Relaxed crystal structures

Sc2Rh5Si (Cmmm), relaxed in r2SCAN:
{"group": "Cmmm", "cell": {"a": 8.229, "b": 7.102, "c": 3.975}, "sites": [["Si", "2a", 0, 0, 0], ["Sc", "4h", 0.2808, 0, 0.5], ["Rh", "2b", 0.5, 0, 0], ["Rh", "4e", 0.25, 0.25, 0], ["Rh", "4j", 0, 0.2061, 0.5]]}
